Relaxed structures from a DFT study of these cases:
- dissolved Ag in Ru (P63/mmc)
- Ag on Ru's site in Ru (P63/mmc)
- Ag migration by the vacancy mechanism in Ru (P63/mmc)

They can include metastable forms and reference structures, such as a clean host or a free molecule. Learned potentials proposed many of the starting structures, and made any amorphous part.

The perfect supercell (Ru96), relaxed in r2SCAN:
96
Lattice="10.8173 0 0 -5.4087 9.3681 0 0 0 12.7876" pbc="T T T"
Ru -0.004 1.561 1.065
Ru 2.701 1.561 1.065
Ru 5.405 1.561 1.065
Ru 8.109 1.561 1.065
Ru -1.356 3.903 1.065
Ru 1.348 3.903 1.065
Ru 4.053 3.903 1.065
Ru 6.757 3.903 1.065
Ru -2.708 6.245 1.065
Ru -0.004 6.245 1.065
Ru 2.701 6.245 1.065
Ru 5.405 6.245 1.065
Ru -4.06 8.587 1.065
Ru -1.356 8.587 1.065
Ru 1.348 8.587 1.065
Ru 4.053 8.587 1.065
Ru 1.348 0.781 3.197
Ru 4.053 0.781 3.196
Ru 6.757 0.781 3.197
Ru 9.461 0.78 3.197
Ru -0.004 3.123 3.196
Ru 2.7 3.123 3.196
Ru 5.405 3.123 3.196
Ru 8.109 3.123 3.196
Ru -1.356 5.465 3.196
Ru 1.348 5.465 3.197
Ru 4.053 5.465 3.197
Ru 6.757 5.465 3.196
Ru -2.708 7.807 3.196
Ru -0.004 7.807 3.196
Ru 2.7 7.807 3.197
Ru 5.405 7.807 3.197
Ru -0.004 1.561 5.328
Ru 2.7 1.561 5.328
Ru 5.405 1.561 5.328
Ru 8.109 1.561 5.328
Ru -1.356 3.903 5.328
Ru 1.348 3.903 5.328
Ru 4.053 3.903 5.328
Ru 6.757 3.903 5.328
Ru -2.708 6.245 5.328
Ru -0.004 6.245 5.328
Ru 2.7 6.245 5.328
Ru 5.405 6.245 5.328
Ru -4.06 8.587 5.328
Ru -1.356 8.587 5.327
Ru 1.348 8.587 5.328
Ru 4.053 8.587 5.328
Ru 1.348 0.78 7.459
Ru 4.053 0.78 7.459
Ru 6.757 0.78 7.459
Ru 9.461 0.78 7.459
Ru -0.004 3.122 7.459
Ru 2.7 3.123 7.459
Ru 5.405 3.123 7.459
Ru 8.109 3.122 7.459
Ru -1.356 5.464 7.459
Ru 1.348 5.464 7.459
Ru 4.052 5.465 7.459
Ru 6.757 5.465 7.459
Ru -2.708 7.806 7.459
Ru -0.004 7.806 7.459
Ru 2.7 7.806 7.459
Ru 5.405 7.806 7.459
Ru -0.004 1.561 9.59
Ru 2.7 1.561 9.59
Ru 5.405 1.561 9.59
Ru 8.109 1.561 9.59
Ru -1.356 3.903 9.59
Ru 1.348 3.903 9.59
Ru 4.053 3.903 9.59
Ru 6.757 3.903 9.59
Ru -2.708 6.245 9.59
Ru -0.004 6.245 9.59
Ru 2.7 6.245 9.59
Ru 5.405 6.245 9.59
Ru -4.06 8.587 9.59
Ru -1.356 8.587 9.59
Ru 1.348 8.587 9.59
Ru 4.053 8.587 9.59
Ru 1.348 0.78 11.722
Ru 4.053 0.781 11.721
Ru 6.757 0.781 11.722
Ru 9.461 0.78 11.722
Ru -0.004 3.122 11.722
Ru 2.7 3.123 11.722
Ru 5.405 3.123 11.721
Ru 8.109 3.123 11.721
Ru -1.356 5.464 11.721
Ru 1.348 5.465 11.722
Ru 4.053 5.465 11.722
Ru 6.757 5.465 11.721
Ru -2.708 7.806 11.721
Ru -0.004 7.807 11.721
Ru 2.701 7.807 11.722
Ru 5.405 7.807 11.722
